Relaxed structures from a DFT study of N at the Σ17 (530)[001] symmetric tilt grain boundary in bcc Mo

They can include metastable forms and reference structures, such as a clean host or a free molecule. Learned potentials proposed many of the starting structures, and made any amorphous part.

A periodic cell (143 Mo and 1 N atoms), relaxed in r2SCAN with the first 24 atoms held:
144
Lattice="9.4523 0 0 4.7262 9.186 0 0 0 26.3686" pbc="T T T"
Mo 3.284 4.9 0.523
Mo 6.435 4.9 0.523
Mo 9.585 4.9 0.523
Mo 4.811 7.105 0.649
Mo 7.962 7.105 0.649
Mo 11.112 7.105 0.649
Mo 2.116 0.154 1.606
Mo 5.267 0.154 1.606
Mo 8.418 0.154 1.606
Mo 3.649 2.293 1.946
Mo 6.8 2.293 1.946
Mo 9.951 2.293 1.946
Mo 6.012 6.886 24.422
Mo 9.163 6.886 24.422
Mo 12.314 6.886 24.422
Mo 4.479 4.747 24.763
Mo 7.63 4.747 24.763
Mo 10.781 4.747 24.763
Mo 2.448 2.512 25.72
Mo 5.598 2.512 25.72
Mo 8.749 2.512 25.72
Mo 0.921 0.307 25.845
Mo 4.072 0.307 25.845
Mo 7.223 0.307 25.845
Mo 5.05 4.435 2.586
Mo 8.201 4.43 2.584
Mo 11.352 4.431 2.588
Mo 3.487 6.624 3.046
Mo 6.636 6.626 3.049
Mo 9.788 6.626 3.047
Mo 5.145 8.739 3.646
Mo 8.296 8.744 3.649
Mo 11.449 8.742 3.65
Mo 1.987 1.75 4.188
Mo 8.293 1.75 4.191
Mo 5.14 1.752 4.177
Mo 3.538 3.891 4.714
Mo 6.692 3.887 4.706
Mo 9.843 3.893 4.71
Mo 5.114 6.053 5.248
Mo 8.266 6.051 5.241
Mo 11.415 6.053 5.245
Mo 6.698 8.201 5.798
Mo 9.851 8.2 5.797
Mo 13.003 8.2 5.797
Mo 3.538 1.176 6.333
Mo 6.703 1.175 6.328
Mo 9.85 1.175 6.331
Mo 1.958 3.332 6.885
Mo 5.111 3.328 6.87
Mo 8.268 3.335 6.887
Mo 3.538 5.498 7.415
Mo 6.697 5.495 7.401
Mo 9.84 5.491 7.411
Mo 8.287 7.648 7.944
Mo 11.449 7.643 7.959
Mo 5.138 7.664 7.959
Mo 1.954 0.62 8.52
Mo 5.126 0.631 8.473
Mo 8.299 0.617 8.523
Mo 3.482 2.747 9.037
Mo 6.659 2.763 9.01
Mo 9.801 2.727 9.059
Mo 5.063 4.921 9.51
Mo 8.23 4.972 9.548
Mo 11.376 4.952 9.544
Mo 9.931 7.083 10.135
Mo 3.72 7.122 10.237
Mo 6.711 7.104 10.157
Mo 3.668 0.084 10.546
Mo 6.771 0.1 10.54
Mo 4.939 2.264 11.265
Mo 8.065 2.279 11.33
Mo 1.712 2.158 11.372
N 5.342 7.875 11.453
Mo 3.313 4.383 11.592
Mo 6.5 4.385 11.555
Mo 9.67 4.398 11.592
Mo 13.434 9.008 12.386
Mo 11.697 6.679 12.497
Mo 6.919 8.864 12.477
Mo 8.625 6.658 12.589
Mo 10.164 8.873 12.617
Mo 5.572 6.457 12.913
Mo 4.509 4.212 13.727
Mo 7.685 4.311 13.706
Mo 10.845 4.312 13.735
Mo 2.927 2.107 13.932
Mo 6.128 2.101 13.91
Mo 9.249 2.144 13.939
Mo 5.792 9.114 14.724
Mo 8.923 9.091 14.732
Mo 12.108 9.08 14.654
Mo 4.225 6.957 15.113
Mo 7.395 6.958 15.123
Mo 10.547 6.952 15.09
Mo 2.798 4.79 15.774
Mo 5.945 4.793 15.757
Mo 9.096 4.803 15.757
Mo 4.373 2.575 16.247
Mo 7.515 2.591 16.232
Mo 10.672 2.596 16.252
Mo 2.73 0.46 16.801
Mo 5.894 0.456 16.786
Mo 9.035 0.463 16.78
Mo 5.882 7.464 17.333
Mo 9.039 7.467 17.34
Mo 12.187 7.469 17.331
Mo 4.333 5.31 17.873
Mo 7.481 5.311 17.872
Mo 10.63 5.314 17.876
Mo 2.758 3.136 18.42
Mo 5.91 3.138 18.414
Mo 9.058 3.139 18.411
Mo 1.174 0.98 18.963
Mo 4.329 0.979 18.963
Mo 7.476 0.98 18.958
Mo 4.324 8.006 19.484
Mo 7.478 8.005 19.488
Mo 10.629 8.005 19.483
Mo 5.909 5.843 20.042
Mo 9.059 5.84 20.046
Mo 12.211 5.843 20.044
Mo 4.332 3.672 20.573
Mo 7.483 3.671 20.572
Mo 10.633 3.671 20.574
Mo 2.748 1.513 21.13
Mo 5.899 1.512 21.124
Mo 9.049 1.513 21.126
Mo 5.9 8.536 21.664
Mo 9.051 8.535 21.664
Mo 12.203 8.536 21.662
Mo 4.357 6.386 22.189
Mo 7.507 6.386 22.189
Mo 10.659 6.387 22.189
Mo 2.785 4.185 22.717
Mo 5.935 4.183 22.715
Mo 9.087 4.184 22.717
Mo 1.12 2.058 23.325
Mo 4.269 2.059 23.324
Mo 7.42 2.058 23.325
Mo 7.413 9.048 23.784
Mo 10.564 9.049 23.782
Mo 13.715 9.049 23.782

A slab (144 Mo and 1 N atoms), relaxed in r2SCAN with the first 24 atoms held:
145
Lattice="9.4523 0 0 4.7262 9.186 0 0 0 38.2" pbc="T T F"
Mo 6.023 6.921 17.161
Mo 9.173 6.921 17.161
Mo 12.324 6.921 17.161
Mo 4.504 4.785 17.497
Mo 7.655 4.785 17.497
Mo 10.805 4.785 17.497
Mo 2.467 2.535 18.453
Mo 5.617 2.535 18.453
Mo 8.768 2.535 18.453
Mo 0.922 0.34 18.576
Mo 4.073 0.34 18.576
Mo 7.224 0.34 18.576
Mo 3.309 4.919 19.626
Mo 6.46 4.919 19.626
Mo 9.611 4.919 19.626
Mo 4.865 7.111 19.786
Mo 8.016 7.111 19.786
Mo 11.166 7.111 19.786
Mo 2.136 0.156 20.697
Mo 5.287 0.156 20.697
Mo 8.438 0.156 20.697
Mo 3.657 2.296 21.05
Mo 6.808 2.296 21.05
Mo 9.958 2.296 21.05
Mo 4.341 4.055 6.469
Mo 7.583 4.253 6.54
Mo 10.561 4.257 6.535
N 9.069 5.811 6.738
Mo 2.767 2.128 6.885
Mo 5.919 2.125 6.888
Mo 9.072 2.131 6.927
Mo 4.343 0.053 7.465
Mo 5.93 9.108 7.459
Mo 12.201 9.106 7.459
Mo 7.56 6.94 7.815
Mo 10.573 6.932 7.821
Mo 4.34 6.994 7.942
Mo 2.772 4.792 8.424
Mo 5.916 4.791 8.425
Mo 9.068 4.712 8.581
Mo 4.343 2.594 9.029
Mo 7.474 2.585 9.018
Mo 10.662 2.587 9.018
Mo 2.761 0.419 9.52
Mo 5.918 0.418 9.522
Mo 9.067 0.438 9.522
Mo 5.916 7.45 10.047
Mo 9.067 7.446 10.024
Mo 12.222 7.452 10.047
Mo 4.346 5.299 10.61
Mo 7.476 5.313 10.626
Mo 10.668 5.312 10.626
Mo 2.768 3.139 11.163
Mo 5.912 3.139 11.165
Mo 9.067 3.126 11.193
Mo 1.191 0.972 11.703
Mo 4.341 0.967 11.704
Mo 7.491 0.972 11.704
Mo 4.342 8.011 12.224
Mo 7.491 8.013 12.227
Mo 10.646 8.012 12.229
Mo 5.92 5.854 12.779
Mo 9.074 5.862 12.777
Mo 12.226 5.855 12.778
Mo 4.345 3.681 13.318
Mo 7.494 3.681 13.322
Mo 10.648 3.681 13.323
Mo 2.764 1.527 13.868
Mo 5.913 1.528 13.869
Mo 9.065 1.522 13.875
Mo 5.917 8.549 14.4
Mo 9.067 8.547 14.398
Mo 12.216 8.549 14.4
Mo 4.37 6.407 14.922
Mo 7.522 6.406 14.927
Mo 10.672 6.404 14.928
Mo 9.102 4.207 15.45
Mo 2.8 4.206 15.454
Mo 5.952 4.205 15.456
Mo 1.131 2.082 16.065
Mo 4.282 2.082 16.059
Mo 7.432 2.083 16.064
Mo 7.424 9.075 16.513
Mo 10.575 9.075 16.514
Mo 13.726 9.073 16.516
Mo 5.073 4.442 21.681
Mo 8.224 4.442 21.68
Mo 11.375 4.442 21.68
Mo 3.502 6.64 22.147
Mo 6.653 6.64 22.147
Mo 9.804 6.641 22.147
Mo 5.164 8.767 22.747
Mo 8.315 8.767 22.746
Mo 11.466 8.767 22.747
Mo 2.011 1.775 23.276
Mo 5.162 1.774 23.276
Mo 8.312 1.775 23.276
Mo 3.56 3.919 23.799
Mo 6.711 3.919 23.8
Mo 9.862 3.919 23.8
Mo 5.133 6.085 24.33
Mo 8.284 6.085 24.329
Mo 11.434 6.085 24.33
Mo 6.715 8.241 24.884
Mo 9.866 8.241 24.885
Mo 13.017 8.241 24.884
Mo 3.566 1.226 25.426
Mo 6.717 1.226 25.427
Mo 9.867 1.226 25.426
Mo 1.986 3.38 25.973
Mo 5.137 3.38 25.973
Mo 8.288 3.38 25.973
Mo 3.561 5.53 26.488
Mo 6.712 5.53 26.489
Mo 9.863 5.53 26.489
Mo 5.136 7.7 27.032
Mo 8.287 7.7 27.032
Mo 11.437 7.7 27.032
Mo 1.99 0.672 27.599
Mo 5.141 0.672 27.599
Mo 8.291 0.672 27.599
Mo 3.562 2.818 28.147
Mo 6.712 2.818 28.148
Mo 9.863 2.818 28.147
Mo 5.136 4.989 28.663
Mo 8.286 4.989 28.663
Mo 11.437 4.989 28.663
Mo 6.714 7.142 29.166
Mo 9.865 7.142 29.166
Mo 13.016 7.142 29.166
Mo 0.412 0.149 29.787
Mo 3.562 0.149 29.787
Mo 6.713 0.148 29.787
Mo 1.984 2.349 30.267
Mo 5.135 2.349 30.267
Mo 8.286 2.349 30.267
Mo 3.562 4.478 30.732
Mo 6.712 4.478 30.732
Mo 9.863 4.478 30.732
Mo 5.138 6.657 31.29
Mo 8.289 6.657 31.29
Mo 11.44 6.657 31.29
Mo 6.719 8.615 31.71
Mo 9.869 8.615 31.71
Mo 13.02 8.615 31.709

A slab (144 Mo and 1 N atoms), relaxed in r2SCAN with the first 24 atoms held:
145
Lattice="9.4523 0 0 4.7262 9.186 0 0 0 38.2" pbc="T T F"
Mo 6.023 6.921 17.161
Mo 9.173 6.921 17.161
Mo 12.324 6.921 17.161
Mo 4.504 4.785 17.497
Mo 7.655 4.785 17.497
Mo 10.805 4.785 17.497
Mo 2.467 2.535 18.453
Mo 5.617 2.535 18.453
Mo 8.768 2.535 18.453
Mo 0.922 0.34 18.576
Mo 4.073 0.34 18.576
Mo 7.224 0.34 18.576
Mo 3.309 4.919 19.626
Mo 6.46 4.919 19.626
Mo 9.611 4.919 19.626
Mo 4.865 7.111 19.786
Mo 8.016 7.111 19.786
Mo 11.166 7.111 19.786
Mo 2.136 0.156 20.697
Mo 5.287 0.156 20.697
Mo 8.438 0.156 20.697
Mo 3.657 2.296 21.05
Mo 6.808 2.296 21.05
Mo 9.958 2.296 21.05
Mo 4.354 4.057 6.492
Mo 7.504 4.057 6.492
Mo 10.655 4.057 6.492
Mo 2.773 2.1 6.912
Mo 5.924 2.1 6.912
Mo 9.075 2.1 6.912
Mo 5.922 9.107 7.471
Mo 9.073 9.107 7.471
Mo 12.224 9.107 7.471
Mo 4.345 6.978 7.934
Mo 7.496 6.978 7.934
Mo 10.647 6.978 7.934
Mo 2.772 4.778 8.415
Mo 5.923 4.777 8.416
Mo 9.074 4.778 8.415
Mo 4.348 2.585 9.036
Mo 7.499 2.585 9.036
Mo 10.65 2.585 9.036
Mo 2.77 0.432 9.54
Mo 5.92 0.432 9.54
Mo 9.071 0.432 9.539
Mo 5.922 7.447 10.055
Mo 9.073 7.447 10.055
Mo 12.224 7.447 10.055
Mo 4.35 5.301 10.603
Mo 7.501 5.301 10.603
Mo 10.652 5.301 10.603
Mo 2.771 3.144 11.171
Mo 5.921 3.144 11.171
Mo 9.072 3.144 11.171
Mo 1.195 0.974 11.714
Mo 4.346 0.974 11.714
Mo 7.497 0.974 11.714
Mo 4.346 8.009 12.229
Mo 7.497 8.009 12.229
Mo 10.648 8.009 12.229
Mo 5.926 5.856 12.776
Mo 9.076 5.856 12.777
Mo 12.227 5.856 12.777
Mo 4.348 3.685 13.319
Mo 7.499 3.685 13.319
Mo 10.65 3.685 13.319
Mo 2.765 1.529 13.872
Mo 5.916 1.529 13.872
Mo 9.067 1.529 13.872
Mo 5.919 8.548 14.402
Mo 9.069 8.548 14.402
Mo 12.22 8.548 14.402
Mo 4.373 6.406 14.927
Mo 7.524 6.406 14.927
Mo 10.674 6.406 14.928
Mo 2.802 4.208 15.453
Mo 5.953 4.208 15.452
Mo 9.104 4.208 15.453
Mo 1.131 2.083 16.062
Mo 4.282 2.083 16.062
Mo 7.432 2.083 16.062
Mo 7.426 9.074 16.515
Mo 10.577 9.075 16.515
Mo 13.727 9.075 16.515
Mo 5.073 4.442 21.679
Mo 8.223 4.441 21.678
Mo 11.375 4.441 21.681
Mo 3.503 6.639 22.15
Mo 6.653 6.641 22.144
Mo 9.803 6.64 22.151
Mo 5.165 8.768 22.745
Mo 8.316 8.768 22.746
Mo 11.466 8.766 22.747
Mo 2.011 1.774 23.279
Mo 5.163 1.773 23.274
Mo 8.313 1.773 23.275
Mo 3.56 3.918 23.8
Mo 6.711 3.922 23.804
Mo 9.863 3.918 23.801
Mo 5.131 6.085 24.328
Mo 8.286 6.084 24.328
Mo 11.434 6.082 24.332
Mo 6.715 8.236 24.883
Mo 9.867 8.24 24.887
Mo 13.016 8.239 24.887
Mo 3.568 1.229 25.428
Mo 6.718 1.227 25.426
Mo 9.868 1.229 25.428
Mo 1.987 3.385 25.979
Mo 5.137 3.377 25.967
Mo 8.289 3.378 25.968
Mo 3.567 5.53 26.488
Mo 6.712 5.53 26.501
Mo 9.858 5.53 26.488
Mo 5.135 7.702 27.031
Mo 8.29 7.702 27.029
Mo 11.439 7.695 27.037
Mo 1.991 0.672 27.587
Mo 5.144 0.671 27.596
Mo 8.29 0.672 27.596
Mo 6.713 2.821 28.142
Mo 3.57 2.828 28.157
Mo 9.858 2.829 28.156
Mo 5.148 4.988 28.651
Mo 8.277 4.987 28.651
Mo 11.44 4.984 28.666
Mo 6.716 7.142 29.17
Mo 9.867 7.134 29.186
Mo 13.018 7.135 29.186
Mo 0.408 0.147 29.773
Mo 3.567 0.144 29.773
Mo 6.713 0.159 29.766
Mo 1.987 2.251 30.238
Mo 5.15 2.344 30.265
Mo 8.278 2.342 30.268
Mo 6.714 4.464 30.731
Mo 3.509 4.459 30.83
Mo 9.913 4.457 30.831
Mo 5.144 6.675 31.261
Mo 8.283 6.672 31.261
Mo 11.438 6.762 31.352
Mo 6.717 8.643 31.717
Mo 9.824 8.666 31.729
Mo 13.06 8.671 31.727
N 11.438 4.759 32.005

A slab (144 Mo and 1 N atoms), relaxed in r2SCAN with the first 24 atoms held:
145
Lattice="9.4523 0 0 4.7262 9.186 0 0 0 38.2" pbc="T T F"
Mo 6.023 6.921 17.161
Mo 9.173 6.921 17.161
Mo 12.324 6.921 17.161
Mo 4.504 4.785 17.497
Mo 7.655 4.785 17.497
Mo 10.805 4.785 17.497
Mo 2.467 2.535 18.453
Mo 5.617 2.535 18.453
Mo 8.768 2.535 18.453
Mo 0.922 0.34 18.576
Mo 4.073 0.34 18.576
Mo 7.224 0.34 18.576
Mo 3.309 4.919 19.626
Mo 6.46 4.919 19.626
Mo 9.611 4.919 19.626
Mo 4.865 7.111 19.786
Mo 8.016 7.111 19.786
Mo 11.166 7.111 19.786
Mo 2.136 0.156 20.697
Mo 5.287 0.156 20.697
Mo 8.438 0.156 20.697
Mo 3.657 2.296 21.05
Mo 6.808 2.296 21.05
Mo 9.958 2.296 21.05
Mo 4.354 4.058 6.493
Mo 7.505 4.058 6.492
Mo 10.656 4.058 6.492
Mo 2.774 2.1 6.912
Mo 5.925 2.1 6.912
Mo 9.075 2.1 6.912
Mo 5.923 9.107 7.471
Mo 9.074 9.107 7.471
Mo 12.225 9.107 7.471
Mo 4.346 6.978 7.934
Mo 7.497 6.979 7.934
Mo 10.647 6.978 7.934
Mo 2.773 4.778 8.415
Mo 5.924 4.778 8.415
Mo 9.075 4.778 8.415
Mo 4.349 2.585 9.036
Mo 7.5 2.585 9.036
Mo 10.651 2.585 9.036
Mo 2.77 0.432 9.54
Mo 5.921 0.432 9.54
Mo 9.072 0.432 9.54
Mo 5.923 7.447 10.055
Mo 9.073 7.447 10.055
Mo 12.224 7.447 10.055
Mo 4.351 5.301 10.603
Mo 7.502 5.301 10.603
Mo 10.652 5.301 10.603
Mo 2.771 3.144 11.171
Mo 5.922 3.144 11.171
Mo 9.073 3.144 11.171
Mo 1.196 0.974 11.714
Mo 4.346 0.974 11.714
Mo 7.497 0.974 11.714
Mo 4.347 8.009 12.23
Mo 7.497 8.009 12.23
Mo 10.648 8.009 12.229
Mo 5.926 5.856 12.777
Mo 9.077 5.856 12.777
Mo 12.228 5.856 12.777
Mo 4.349 3.685 13.319
Mo 7.499 3.685 13.319
Mo 10.65 3.685 13.319
Mo 2.766 1.529 13.872
Mo 5.917 1.529 13.872
Mo 9.068 1.529 13.872
Mo 5.919 8.548 14.402
Mo 9.07 8.548 14.402
Mo 12.22 8.548 14.402
Mo 4.373 6.406 14.927
Mo 7.524 6.406 14.927
Mo 10.674 6.406 14.927
Mo 2.802 4.208 15.453
Mo 5.952 4.208 15.452
Mo 9.103 4.208 15.452
Mo 1.131 2.083 16.061
Mo 4.282 2.083 16.062
Mo 7.433 2.083 16.062
Mo 7.426 9.075 16.516
Mo 10.576 9.074 16.516
Mo 13.727 9.075 16.515
Mo 5.073 4.439 21.68
Mo 8.224 4.442 21.68
Mo 11.374 4.441 21.68
Mo 6.654 6.641 22.149
Mo 9.805 6.641 22.149
Mo 3.503 6.641 22.15
Mo 5.165 8.766 22.743
Mo 8.316 8.767 22.748
Mo 11.466 8.767 22.743
Mo 2.012 1.774 23.278
Mo 5.162 1.774 23.278
Mo 8.314 1.774 23.276
Mo 3.56 3.92 23.8
Mo 6.711 3.92 23.799
Mo 9.863 3.92 23.799
Mo 5.133 6.082 24.327
Mo 8.283 6.083 24.332
Mo 11.433 6.084 24.328
Mo 6.717 8.239 24.886
Mo 9.864 8.239 24.887
Mo 13.017 8.243 24.89
Mo 3.568 1.228 25.425
Mo 6.716 1.228 25.423
Mo 9.872 1.228 25.424
Mo 1.986 3.383 25.971
Mo 5.137 3.382 25.972
Mo 8.287 3.378 25.973
Mo 3.562 5.531 26.493
Mo 6.712 5.535 26.494
Mo 9.863 5.536 26.496
Mo 5.136 7.694 27.028
Mo 8.287 7.7 27.039
Mo 11.437 7.695 27.029
Mo 1.983 0.672 27.585
Mo 5.149 0.673 27.587
Mo 8.291 0.661 27.609
Mo 3.561 2.818 28.141
Mo 6.713 2.831 28.144
Mo 9.862 2.829 28.146
Mo 5.134 4.984 28.667
Mo 8.288 4.998 28.658
Mo 11.439 4.984 28.666
Mo 13.016 7.138 29.178
Mo 6.707 7.153 29.205
Mo 9.873 7.155 29.208
Mo 0.394 0.17 29.763
Mo 3.562 0.154 29.76
Mo 6.734 0.172 29.762
Mo 1.982 2.326 30.273
Mo 5.141 2.321 30.277
Mo 8.288 2.373 30.27
Mo 3.561 4.452 30.733
Mo 6.703 4.457 30.752
Mo 9.871 4.459 30.756
Mo 8.287 6.552 31.297
Mo 5.144 6.675 31.263
Mo 11.437 6.673 31.261
Mo 13.017 8.644 31.704
Mo 6.744 8.713 31.781
Mo 9.844 8.722 31.779
N 8.298 8.069 32.734
